Relaxed surfaces of La2CuSn6 (Amm2)

Miller indices refer to the conventional cell with roughly a = 4.6 Å, b = 4.5 Å, c = 23.8 Å. A slab's termination, or an adsorbate's site, needn't be the most stable one. Unless it was free, the lattice is the bulk crystal's, which may come from another functional.

A (113) slab (3 Cu, 6 La and 18 Sn atoms), relaxed in RPBE with the first 9 atoms held:
27
Lattice="6.5019 0 0 -1.6717 12.9739 0 0 0 22.7644" pbc="T T F"
Sn -0.031 7.157 10.832
Sn 3.22 7.172 10.838
Cu 1.579 11.747 10.94
Sn 4.861 3.47 11.091
La 0 0.001 11.438
La 1.61 4.249 11.407
Sn 3.251 1.138 11.899
Sn -0.031 9.862 11.93
Sn 3.22 9.868 11.932
Sn 1.706 4.611 7.957
Sn 0.174 8.247 7.953
Sn 3.219 8.372 7.988
Cu 0.073 0.001 8.411
La 4.883 5.472 8.372
La 3.166 1.313 8.604
Sn -0.125 2.507 8.636
Sn 0.092 11.071 8.748
Sn 3.078 11.189 8.725
Sn 3.336 6.033 13.711
Sn -0.018 6.017 13.785
Cu 4.882 10.663 14.008
Sn 1.706 2.108 14.229
La 4.931 3.025 14.319
La 1.556 11.777 14.316
Sn 6.266 0.079 14.933
Sn 0.073 8.737 14.89
Sn 3.158 8.739 14.865

A (113) slab (3 Cu, 6 La and 18 Sn atoms), relaxed in RPBE with the first 15 atoms held:
27
Lattice="6.5019 0 0 -1.6717 12.9739 0 0 0 22.7644" pbc="T T F"
Sn 1.706 4.611 6.707
Sn 0.174 8.247 6.703
Sn 3.219 8.372 6.738
La 4.883 5.472 7.122
Cu 0.073 0.001 7.161
La 3.166 1.313 7.354
Sn -0.125 2.507 7.386
Sn 0.092 11.071 7.498
Sn 3.078 11.189 7.475
Sn -0.031 7.157 9.582
Sn 3.22 7.172 9.588
Cu 1.579 11.747 9.69
Sn 4.861 3.47 9.841
La 0 0.001 10.188
La 1.61 4.249 10.157
Sn 3.207 1.174 10.624
Sn -0.103 9.89 10.568
Sn 3.298 9.917 10.553
Sn -0.018 5.999 12.536
Sn 3.334 6.016 12.458
Cu 4.887 10.66 12.755
Sn 1.702 2.102 12.994
La 1.558 11.765 13.005
La 4.923 3.015 13.065
Sn 0.094 8.742 13.541
Sn 3.135 8.751 13.492
Sn 6.254 0.072 13.667

A (113) slab (3 Cu, 6 La and 18 Sn atoms), relaxed in RPBE with the first 14 atoms held:
27
Lattice="6.5019 0 0 -1.6717 12.9739 0 0 0 22.7644" pbc="T T F"
Sn 6.266 0.079 6.582
Sn 0.073 8.737 6.624
Sn 3.158 8.739 6.65
La 4.931 3.025 7.195
La 1.556 11.777 7.198
Sn 1.706 2.108 7.285
Cu 4.882 10.663 7.506
Sn -0.018 6.017 7.73
Sn 3.336 6.033 7.803
Sn 3.251 1.138 9.615
Sn -0.031 9.862 9.585
Sn 3.22 9.868 9.582
La 0 0.001 10.076
La 1.61 4.249 10.107
Sn 4.892 3.472 10.438
Sn -0.254 7.108 10.516
Cu 1.611 11.714 10.551
Sn 2.999 7.224 10.838
Sn 0.096 11.026 12.737
Sn 3.077 11.217 12.807
La 3.185 1.31 12.905
Sn -0.106 2.505 12.898
La 4.898 5.471 13.14
Cu -1.558 12.969 13.092
Sn 0.371 8.151 13.388
Sn 1.737 4.612 13.538
Sn 3.359 8.431 13.64

A (113) slab with O added as an adsorbate (3 Cu, 6 La, 1 O and 18 Sn atoms), relaxed in RPBE with the first 14 atoms held:
28
Lattice="6.5019 0 0 -1.6717 12.9739 0 0 0 22.7644" pbc="T T F"
Sn 6.266 0.079 6.582
Sn 0.073 8.737 6.624
Sn 3.158 8.739 6.65
La 4.931 3.025 7.195
La 1.556 11.777 7.198
Sn 1.706 2.108 7.285
Cu 4.882 10.663 7.506
Sn -0.018 6.017 7.73
Sn 3.336 6.033 7.803
Sn 3.251 1.138 9.615
Sn -0.031 9.862 9.585
Sn 3.22 9.868 9.582
La 0 0.001 10.076
La 1.61 4.249 10.107
Sn 4.853 3.441 10.459
Sn -0.223 7.111 10.492
Cu 1.611 11.712 10.555
Sn 3.303 7.185 10.695
Sn 0.2 2.564 12.582
Sn 0.006 11.068 12.711
Sn 3.025 11.22 12.825
Sn 1.297 6.165 12.954
Cu 0.025 0.07 13.128
La 3.333 1.455 13.141
La 4.51 5.081 13.439
Sn 3.352 8.433 13.72
O 3.601 3.323 14.189
Sn 0.079 8.531 14.355

A (113) slab with O added as an adsorbate (3 Cu, 6 La, 1 O and 18 Sn atoms), relaxed in RPBE with the first 15 atoms held:
28
Lattice="6.5019 0 0 -1.6717 12.9739 0 0 0 22.7644" pbc="T T F"
Sn 1.706 4.611 6.707
Sn 0.174 8.247 6.703
Sn 3.219 8.372 6.738
La 4.883 5.472 7.122
Cu 0.073 0.001 7.161
La 3.166 1.313 7.354
Sn -0.125 2.507 7.386
Sn 0.092 11.071 7.498
Sn 3.078 11.189 7.475
Sn -0.031 7.157 9.582
Sn 3.22 7.172 9.588
Cu 1.579 11.747 9.69
Sn 4.861 3.47 9.841
La 0 0.001 10.188
La 1.61 4.249 10.157
Sn 3.304 9.923 10.545
Sn 3.218 1.163 10.604
Sn -0.093 9.907 10.584
Sn 3.361 5.943 12.508
Sn -0.038 6.002 12.572
Sn 1.457 2.154 12.744
Cu 4.87 10.731 12.755
La 1.811 11.924 13.119
La 4.722 2.718 13.221
Sn 3.17 8.722 13.442
Sn 0.154 8.803 13.5
O 4.604 0.65 14.142
Sn -1.461 12.871 14.273

A (113) slab (3 Cu, 6 La and 18 Sn atoms), relaxed in RPBE with the first 14 atoms held:
27
Lattice="6.5019 0 0 -1.6717 12.9739 0 0 0 22.7644" pbc="T T F"
Sn 6.266 0.079 6.582
Sn 0.073 8.737 6.624
Sn 3.158 8.739 6.65
La 4.931 3.025 7.195
La 1.556 11.777 7.198
Sn 1.706 2.108 7.285
Cu 4.882 10.663 7.506
Sn -0.018 6.017 7.73
Sn 3.336 6.033 7.803
Sn 3.251 1.138 9.615
Sn -0.031 9.862 9.585
Sn 3.22 9.868 9.582
La 0 0.001 10.076
La 1.61 4.249 10.107
Sn 4.878 3.429 10.487
Sn -0.14 7.107 10.499
Sn 3.299 7.186 10.617
Cu 1.603 11.715 10.561
Sn 0.014 11.109 12.725
La 3.216 1.207 12.861
Sn -0.006 2.647 12.87
Sn 3.006 11.248 12.852
Sn 1.591 6.119 13.049
Cu -0.001 0.103 13.113
La 4.854 5.569 13.083
Sn 3.441 8.512 13.79
Sn 0.191 8.551 14.31

A (113) slab (4 Cu, 8 La and 24 Sn atoms), relaxed in r2SCAN with the first 18 atoms held:
36
Lattice="6.3976 0 0 -1.6577 12.8368 0 0 0 25.6121" pbc="T T F"
Sn -0.039 7.116 10.787
Sn 3.16 7.132 10.793
Cu 1.541 11.604 10.871
Sn 4.779 3.365 10.999
La 1.58 4.23 11.348
La 4.74 12.826 11.363
Sn 3.199 1.1 11.811
Sn -0.039 9.77 11.856
Sn 3.16 9.776 11.859
Sn 0 5.937 13.76
Sn 3.199 5.921 13.754
Cu 4.779 10.408 13.837
Sn 1.619 2.169 13.966
La 4.818 3.034 14.315
La 1.58 11.631 14.33
Sn 0 8.581 14.825
Sn 3.199 8.575 14.823
Sn -1.619 12.741 14.778
Sn 1.676 4.478 7.986
Sn 0.105 8.215 7.994
Sn 3.1 8.274 8.002
La 4.786 5.434 8.389
Cu -1.653 12.811 8.385
La 3.106 1.264 8.533
Sn -0.114 2.429 8.652
Sn 0.043 10.989 8.744
Sn 2.979 11.054 8.692
Sn 0.101 4.822 16.565
Sn 3.16 4.827 16.602
Cu 1.615 9.334 16.818
Sn 4.896 0.836 17.037
La 1.696 1.814 17.182
La 4.756 10.439 17.216
Sn -0.065 7.466 17.731
Sn 3.289 7.469 17.727
Sn 1.358 11.685 17.759

A (113) slab (8 Cu, 16 La and 48 Sn atoms), relaxed in r2SCAN with the first 24 atoms held:
72
Lattice="6.3976 0 0 3.0823 25.6736 0 0 0 27.5133" pbc="T T F"
Sn 3.199 1.1 11.811
Sn 7.939 13.937 11.811
Sn 3.16 9.776 11.859
Sn 6.359 9.77 11.856
Sn 4.701 22.607 11.856
Sn 7.9 22.613 11.859
Sn 3.199 5.921 13.754
Sn 6.398 5.937 13.76
Cu 4.779 10.408 13.837
Sn 4.74 18.773 13.76
Sn 7.939 18.758 13.754
Cu 3.121 23.245 13.837
Sn 1.619 2.169 13.966
Sn 6.359 15.006 13.966
La 4.818 3.034 14.315
La 1.58 11.631 14.33
La 3.16 15.871 14.315
La 6.32 24.468 14.33
Sn 3.199 8.575 14.823
Sn 6.398 8.581 14.825
Sn 4.779 12.741 14.778
Sn 4.74 21.417 14.825
Sn 7.939 21.412 14.823
Sn 3.121 25.578 14.778
Sn 1.73 4.481 7.968
Sn 6.501 17.133 7.985
Sn 4.879 21.046 8.022
Sn 7.888 21.114 7.977
Cu 0.032 -0.002 8.402
La 3.159 18.228 8.387
La 3.121 1.289 8.54
Sn 6.255 2.468 8.504
La 4.821 5.423 8.489
Cu 4.989 12.575 8.489
La 7.876 13.958 8.523
Sn 4.636 15.103 8.535
Sn 4.806 23.832 8.748
Sn 7.743 23.901 8.694
Sn 6.509 10.496 8.813
Sn 3.06 10.933 8.954
Sn 4.694 19.933 10.817
Sn 7.895 19.964 10.754
Sn 3.186 7.108 10.869
Sn 6.356 7.098 10.89
Cu 1.491 11.6 10.927
Sn 3.191 16.087 10.923
Cu 6.305 24.411 10.89
Sn 4.837 3.311 10.997
La 1.602 4.239 11.347
La 6.331 17.032 11.302
La 4.746 12.843 11.4
La 3.086 25.671 11.369
Sn 3.111 4.901 16.624
Sn 6.493 4.905 16.642
Sn 4.839 17.648 16.564
Sn 7.898 17.652 16.594
Cu 1.601 9.267 16.846
Cu 6.352 22.183 16.805
Sn 3.237 13.651 17.052
Sn 4.945 0.631 17.152
La 4.756 10.416 17.202
La 6.439 14.643 17.172
La 3.083 23.236 17.23
La 1.694 1.869 17.256
Sn 7.756 11.645 17.728
Sn 4.688 20.287 17.738
Sn 8.007 20.287 17.728
Sn 6.015 24.496 17.824
Sn 3.264 7.499 17.98
Sn 6.349 7.517 18.043
Sn 4.814 3.181 18.451
Sn 1.609 5.436 19.374

A (011) slab (3 Cu, 6 La and 18 Sn atoms), relaxed in r2SCAN with the first 9 atoms held:
27
Lattice="4.5512 0 0 0 12.1168 0 0 0 28.2605" pbc="T T F"
Sn 0 6.289 12.238
Sn 0 9.091 12.767
Cu 2.276 10.393 13.013
Sn 2.276 0.748 13.48
La 0 3.431 13.986
Sn 2.276 5.856 14.444
Sn 2.276 8.667 14.975
La 0 11.272 15.467
Sn 2.276 2.097 16.022
Sn 0 7.217 8.176
Sn 0 10.056 8.348
Sn 2.276 1.784 8.913
Cu 2.276 11.364 8.871
La 0 4.2 9.498
Sn 2.276 6.588 10.163
Sn 2.276 9.425 10.499
La 0 0.104 10.982
Sn 2.276 2.885 11.575
Sn 0 5.467 16.687
Sn 0 8.224 17.43
Cu 2.276 9.568 17.384
Sn 2.276 12.045 17.875
La 0 2.554 18.511
Sn 2.276 5.16 18.622
Sn 2.276 7.929 19.569
La 0 10.559 19.84
Sn 2.276 0.862 20.521

A (001) slab (1 Cu, 2 La and 6 Sn atoms), relaxed in r2SCAN with the first 5 atoms held:
9
Lattice="4.4962 0 0 0 4.5512 0 0 0 25.0787" pbc="T T F"
Sn 2.248 0 10.688
Sn 0 2.276 10.681
Cu 2.248 2.276 12.013
La 0 0 13.332
Sn 2.248 2.276 14.529
Sn 2.248 0 7.787
Sn 0 2.276 7.782
Sn 0 2.276 16.44
La 2.248 0 16.961

A (111) slab (4 Cu, 8 La and 24 Sn atoms), relaxed in r2SCAN with the first 11 atoms held:
36
Lattice="6.3976 0 0 1.58 12.0134 0 0 0 27.6285" pbc="T T F"
Sn 1.619 2.744 12.122
La 4.818 3.668 12.247
Cu 1.619 10.27 13.133
La 4.818 11.577 13.309
Sn 6.436 0.75 13.468
Sn 3.238 5.918 14.162
Sn 6.436 5.901 14.16
Sn 3.238 8.743 14.542
Sn 6.436 8.737 14.541
Sn 4.856 2.318 15.293
La 1.658 3.242 15.417
Sn 3.407 6.672 7.927
Sn 6.389 6.833 7.943
Sn 6.471 9.718 8.192
Sn 3.024 9.513 8.417
Sn 4.887 3.087 8.941
La 1.628 4.107 9.058
Cu 4.777 10.716 9.96
La 6.384 0.05 10.147
Sn 3.164 1.227 10.154
Sn 3.241 6.324 10.922
Sn 6.37 6.322 10.932
Sn 6.47 9.171 11.283
Sn 3.285 9.155 11.463
Cu 4.811 9.809 16.292
La 1.657 11.152 16.44
Sn 3.235 0.32 16.555
Sn 3.327 5.524 17.135
Sn 6.419 5.536 17.15
Sn 6.411 8.316 17.827
Sn 3.443 8.251 18.004
La 4.927 2.766 18.479
Sn 1.747 1.792 18.567
Cu 1.714 9.735 19.101
La 4.858 10.821 19.448
Sn 6.275 0.086 19.869

A (110) slab (7 Cu, 14 La and 42 Sn atoms), relaxed in r2SCAN:
63
Lattice="6.3976 0 0 0 23.8129 0 0 0 25.2357" pbc="T T F"
Sn 3.402 1.327 7.708
Sn 3.319 14.76 7.793
Sn 6.314 9.301 7.885
La 0.041 0.048 8.01
Sn 0.087 6.394 7.994
Sn 3.048 6.357 8.036
Sn 3.319 9.238 7.967
La 0.056 15.75 7.967
Cu 3.185 22.719 8.264
Sn 1.563 2.912 9.225
Sn 1.534 13.099 9.214
Sn 1.525 21.126 9.326
Sn 4.913 21.148 9.318
La 4.793 3.881 9.384
Cu 1.621 10.598 9.423
La 4.768 11.932 9.439
Sn 1.591 18.275 9.604
Sn 4.862 18.296 9.579
La 3.249 0.026 11.018
Sn 0.045 6.35 10.997
Sn 3.249 6.389 11.044
Sn 0 9.232 10.962
Sn 3.199 9.246 11.045
La 3.27 15.787 10.951
Sn 0.084 1.191 11.075
Sn 0.1 14.862 11.069
Cu 0.04 22.472 11.083
Sn 4.856 3.007 12.618
La 1.658 3.886 12.618
Cu 4.856 10.563 12.618
La 1.658 11.917 12.618
Sn 4.856 13.088 12.618
Sn 1.658 18.29 12.618
Sn 4.856 18.272 12.618
Sn 1.658 21.135 12.618
Sn 4.856 21.119 12.618
La 0.067 0.026 14.217
Sn 3.231 1.191 14.161
Sn 0.066 6.389 14.191
Sn 3.271 6.35 14.239
Sn 0.116 9.246 14.191
Sn 3.215 14.862 14.167
Cu 3.276 22.472 14.152
Sn 3.315 9.232 14.274
La 0.046 15.787 14.284
Sn 1.724 18.275 15.632
Sn 4.851 18.296 15.657
Cu 1.694 10.598 15.813
La 4.945 11.932 15.797
La 4.919 3.881 15.852
Sn 1.79 21.126 15.909
Sn 4.8 21.148 15.918
Sn 1.753 2.912 16.011
Sn 1.782 13.099 16.022
Cu 0.131 22.719 16.971
La 3.275 0.048 17.226
Sn 0.267 6.357 17.2
Sn 3.229 6.394 17.242
Sn 6.394 9.238 17.269
La 3.26 15.75 17.269
Sn 3.399 9.301 17.351
Sn 6.394 14.76 17.443
Sn 6.311 1.327 17.527
